Relaxed structures from a DFT study of one W atom on free-standing pristine monolayer 1T-TiS2

They can include metastable forms and reference structures, such as a clean host or a free molecule. Learned potentials proposed many of the starting structures, and made any amorphous part.

A slab (S32Ti16W, net moment 2 μB), relaxed in r2SCAN+rVV10:
49
Lattice="13.645 0 0 -6.8225 11.8169 0 0 0 17" pbc="T T F"
S 4.264 2.464 6.694
S 7.666 2.465 6.69
S 2.543 5.424 6.746
S 5.969 5.41 6.69
S 9.393 5.424 6.747
S -0.856 11.309 6.746
S 0.815 2.439 6.792
S 11.122 2.44 6.792
S -0.854 5.428 6.778
S -2.553 8.365 6.779
S 0.842 8.367 6.777
S 4.265 8.415 6.79
S 7.672 8.416 6.793
S -4.303 11.307 6.791
S 2.596 11.307 6.789
S 5.969 11.326 6.771
Ti 2.605 1.506 8.045
Ti 9.317 1.507 8.034
Ti 5.971 7.317 8.031
Ti 5.966 1.454 8.151
Ti 0.844 4.423 8.153
Ti 4.236 4.44 8.151
Ti 7.701 4.45 8.15
Ti 11.09 4.411 8.156
Ti -4.271 7.404 8.157
Ti -0.856 7.383 8.236
Ti 2.571 7.403 8.153
Ti -2.575 10.345 8.156
Ti 0.865 10.338 8.152
Ti 12.793 1.403 8.294
Ti 4.33 10.383 8.293
Ti 7.607 10.382 8.297
S 4.282 0.512 9.544
S 7.658 0.516 9.54
S 5.967 3.446 9.518
S 2.584 3.455 9.544
S 9.352 3.453 9.542
S 4.274 6.379 9.538
S 7.662 6.375 9.541
S -0.854 3.455 9.607
S -2.578 6.393 9.583
S 0.869 6.391 9.581
S -4.259 9.352 9.608
S -0.852 9.378 9.581
S 2.549 9.351 9.604
S 1.03 0.597 9.742
S 10.902 0.597 9.742
S 5.966 9.15 9.743
W 5.965 11.327 10.31

A slab (S32Ti16W, net moment 3 μB), relaxed in r2SCAN+rVV10:
49
Lattice="13.645 0 0 -6.8225 11.8169 0 0 0 17" pbc="T T F"
S 0.849 2.452 6.706
S 4.299 2.476 6.664
S 7.674 2.462 6.704
S 11.049 2.474 6.659
S -0.862 5.413 6.657
S 2.568 5.411 6.66
S 5.975 5.378 6.664
S 9.374 5.374 6.668
S 7.678 8.324 6.697
S -2.569 8.376 6.703
S 0.851 8.38 6.657
S 4.271 8.379 6.706
S -4.219 11.347 6.695
S -0.82 11.351 6.668
S 2.529 11.35 6.659
S 5.906 11.361 6.687
Ti 7.654 10.355 7.907
Ti 2.659 1.547 8.029
Ti 12.686 1.546 8.046
Ti 5.959 7.262 8.029
Ti 9.397 7.254 8.04
Ti -2.438 10.392 8.041
Ti 4.15 10.398 8.047
Ti 9.348 1.496 8.149
Ti -2.544 4.431 8.109
Ti 0.843 4.447 8.052
Ti 4.239 4.443 8.112
Ti -0.848 7.383 8.06
Ti 2.543 7.387 8.052
Ti 0.858 10.326 8.108
Ti 6.012 1.496 8.156
Ti 7.679 4.385 8.156
S 4.267 0.499 9.498
S 7.67 0.486 9.548
S 11.072 0.501 9.507
S -0.854 3.468 9.498
S 2.557 3.459 9.495
S 5.959 3.453 9.538
S 9.384 3.454 9.549
S -2.552 6.395 9.504
S 0.848 6.404 9.481
S 4.253 6.397 9.494
S 7.671 6.394 9.497
S 2.54 9.345 9.498
S -0.844 9.352 9.504
S 0.845 0.64 9.632
S 5.837 9.287 9.635
S -4.129 9.277 9.655
W -5.966 10.337 10.343

A slab (S32Ti16W, net moment 2 μB), relaxed in r2SCAN+rVV10:
49
Lattice="13.645 0 0 -6.8225 11.8169 0 0 0 17" pbc="T T F"
S 5.975 5.378 6.694
S 9.38 5.374 6.705
S -2.544 8.334 6.75
S 7.675 8.316 6.685
S 0.848 2.424 6.775
S 4.222 2.406 6.792
S 7.677 2.407 6.75
S 11.118 2.408 6.794
S -0.822 5.357 6.796
S 2.516 5.354 6.801
S 0.851 8.344 6.783
S 4.247 8.337 6.751
S -4.271 11.332 6.793
S -0.85 11.281 6.78
S 2.547 11.279 6.783
S 5.968 11.334 6.8
Ti 4.328 4.417 8.038
Ti 7.68 10.209 8.018
Ti 11.051 4.409 8.068
Ti 5.953 1.438 8.155
Ti 9.387 1.436 8.158
Ti 7.69 4.37 8.159
Ti -4.227 7.343 8.153
Ti -0.849 7.34 8.158
Ti 2.55 7.328 8.161
Ti 5.935 7.354 8.152
Ti -2.572 10.327 8.158
Ti 0.855 10.295 8.243
Ti 4.278 10.321 8.159
Ti -0.796 1.49 8.297
Ti 2.48 1.486 8.301
Ti 0.841 4.325 8.296
S 5.979 3.428 9.542
S 4.291 6.369 9.546
S 7.674 6.359 9.521
S -4.286 9.295 9.535
S 5.985 9.291 9.537
S 4.27 0.449 9.607
S 7.671 0.476 9.586
S 11.077 0.45 9.611
S 9.355 3.423 9.555
S -2.587 6.379 9.557
S 0.85 6.368 9.613
S -0.876 9.307 9.586
S 2.573 9.308 9.587
S -1.039 3.513 9.745
S 2.736 3.508 9.747
S 0.852 0.248 9.75
W 0.847 2.425 10.315

A slab (S32Ti16W), relaxed in r2SCAN+rVV10:
49
Lattice="13.645 0 0 -6.8225 11.8169 0 0 0 17" pbc="T T F"
S 10.913 2.54 6.583
S 9.328 5.39 6.605
S 7.655 8.185 6.586
S 4.264 2.462 6.7
S 7.628 2.461 6.668
S -0.857 5.429 6.657
S 2.562 5.424 6.683
S 5.944 5.378 6.666
S -2.553 8.362 6.663
S 0.852 8.372 6.671
S 4.26 8.37 6.711
S -0.846 11.325 6.684
S 2.557 11.326 6.711
S 0.851 2.443 6.785
S -4.281 11.334 6.785
S 6.095 11.397 7.18
Ti 12.563 1.837 7.973
Ti -0.86 7.381 8.046
Ti 7.87 9.965 7.979
Ti 6.047 1.46 8.137
Ti 9.33 1.518 8.103
Ti 2.744 1.585 8.117
Ti 7.64 4.411 8.105
Ti 0.83 4.461 8.099
Ti 4.283 4.508 8.133
Ti 10.991 4.546 8.063
Ti 2.514 7.349 8.082
Ti 5.981 7.322 8.101
Ti 9.431 7.25 8.069
Ti 4.078 10.237 8.107
Ti -2.547 10.309 8.104
Ti 0.791 10.322 8.082
S 4.289 0.483 9.519
S 7.644 0.468 9.535
S -0.896 3.544 9.516
S 2.559 3.479 9.517
S 5.972 3.452 9.524
S 9.352 3.479 9.502
S -2.532 6.418 9.522
S 0.836 6.421 9.504
S 4.226 6.39 9.533
S 7.681 6.364 9.503
S -4.201 9.275 9.521
S -0.842 9.335 9.507
S 10.991 0.596 9.599
S 6.011 9.225 9.601
S 2.524 9.335 9.562
W 6.3 11.519 9.568
S 1.193 0.688 10.417

A slab (S32Ti16W, net moment 3 μB), relaxed in r2SCAN+rVV10:
49
Lattice="13.645 0 0 -6.8225 11.8169 0 0 0 17" pbc="T T F"
W 7.666 10.344 6.657
S 5.83 11.405 7.345
S 7.678 8.224 7.364
S -4.138 11.394 7.372
S 0.853 2.47 7.502
S 4.271 2.468 7.505
S 7.676 2.461 7.519
S 11.076 2.469 7.495
S -0.86 5.411 7.451
S 2.565 5.412 7.461
S 5.967 5.407 7.505
S 9.378 5.396 7.5
S -2.548 8.365 7.493
S 0.853 8.379 7.451
S 4.256 8.366 7.502
S -0.838 11.336 7.501
S 2.547 11.329 7.495
Ti 0.844 4.48 8.844
Ti 2.513 7.369 8.844
Ti 5.984 1.479 8.948
Ti 9.372 1.481 8.94
Ti 4.281 4.419 8.887
Ti 7.68 4.42 8.947
Ti 11.068 4.432 8.89
Ti -0.823 7.368 8.852
Ti 0.841 10.353 8.89
Ti -0.872 1.611 8.957
Ti 2.565 1.602 8.971
Ti -4.16 7.317 8.951
Ti 5.864 7.316 8.969
Ti -2.448 10.284 8.954
Ti 4.138 10.29 8.959
Ti -5.95 10.334 9.097
S 0.845 0.546 10.306
S 4.255 0.487 10.294
S 7.674 0.485 10.343
S 11.092 0.489 10.297
S -0.851 3.49 10.331
S 2.549 3.487 10.337
S 5.956 3.455 10.339
S 9.387 3.452 10.342
S -2.526 6.39 10.34
S 0.85 6.402 10.296
S 4.224 6.389 10.335
S 7.675 6.412 10.293
S -4.204 9.319 10.312
S -0.826 9.331 10.341
S 2.521 9.331 10.331
S 5.924 9.336 10.302

A slab (S32Ti16W, net moment 2 μB), relaxed in r2SCAN+rVV10:
49
Lattice="13.645 0 0 -6.8225 11.8169 0 0 0 17" pbc="T T F"
W 0.856 0.491 6.687
S 0.853 2.668 7.254
S -4.08 11.22 7.255
S 5.79 11.222 7.257
S 7.674 2.439 7.418
S 4.271 2.466 7.394
S 11.078 2.466 7.392
S 5.952 5.425 7.418
S 9.399 5.426 7.418
S 7.675 8.363 7.391
S -0.84 5.442 7.461
S 2.545 5.44 7.463
S -2.529 8.364 7.458
S 0.853 8.371 7.484
S 4.238 8.36 7.453
S -0.838 11.302 7.46
S 2.539 11.306 7.454
Ti -0.79 1.433 8.702
Ti 2.487 1.432 8.704
Ti -5.972 10.414 8.705
Ti 5.952 1.475 8.847
Ti 9.392 1.48 8.846
Ti 4.25 4.412 8.845
Ti 7.671 4.436 8.763
Ti 11.094 4.414 8.844
Ti -4.27 7.401 8.844
Ti 2.591 7.38 8.849
Ti 5.976 7.399 8.845
Ti 0.861 10.366 8.848
Ti -0.881 7.372 8.851
Ti 4.218 10.319 8.949
Ti 0.851 4.508 8.972
Ti -2.496 10.308 8.968
S 0.852 0.492 10.227
S 4.225 0.51 10.21
S 11.123 0.51 10.209
S -0.851 3.401 10.206
S 2.555 3.4 10.207
S 5.977 3.451 10.222
S 9.373 3.452 10.222
S 7.675 6.389 10.221
S -4.301 9.378 10.206
S 6.006 9.378 10.206
S 7.676 0.509 10.254
S -2.574 6.394 10.253
S 0.853 6.41 10.313
S 4.278 6.395 10.253
S -0.845 9.352 10.311
S 2.558 9.356 10.303

A slab (S32Ti16W), relaxed in r2SCAN+rVV10:
49
Lattice="13.645 0 0 -6.8225 11.8169 0 0 0 17" pbc="T T F"
S 5.467 11.374 6.432
S 7.81 7.747 6.857
S 4.204 8.339 7.115
S -4.356 11.538 7.248
S 5.966 5.262 7.318
S 2.391 11.498 7.312
S 2.491 5.353 7.388
S 0.767 8.408 7.353
S 7.608 2.44 7.516
S 4.2 2.456 7.516
S 9.409 5.229 7.481
S -0.921 5.403 7.506
S -2.687 8.484 7.528
S -0.956 11.328 7.531
S 0.641 2.357 7.603
S 11.078 2.503 7.679
W -6.601 11.757 7.931
Ti -5.089 9.512 8.064
Ti 6.049 7.398 8.41
Ti 4.28 10.47 8.364
Ti 2.619 7.445 8.612
Ti 4.229 4.508 8.797
Ti -0.786 7.335 8.835
Ti 0.933 10.346 8.776
Ti 5.919 1.492 8.945
Ti 7.602 4.383 8.916
Ti 0.793 4.502 8.901
Ti 9.479 7.086 8.925
Ti 9.31 1.509 8.973
Ti 2.523 1.663 9.048
Ti 10.985 4.487 9.05
Ti -2.332 10.275 9.144
S 6.438 9.744 9.194
Ti 12.569 1.813 9.382
S 4.342 6.565 10.021
S 2.723 9.4 10.002
S 7.523 6.49 10.126
S 10.985 0.321 10.225
S 0.756 0.549 10.25
S 0.932 6.509 10.201
S -4.256 9.279 10.199
S 4.182 0.494 10.343
S 7.635 0.453 10.307
S 5.898 3.495 10.307
S 2.57 3.583 10.326
S 9.275 3.456 10.402
S -2.483 6.45 10.388
S -0.695 9.331 10.353
S -0.828 3.73 10.569
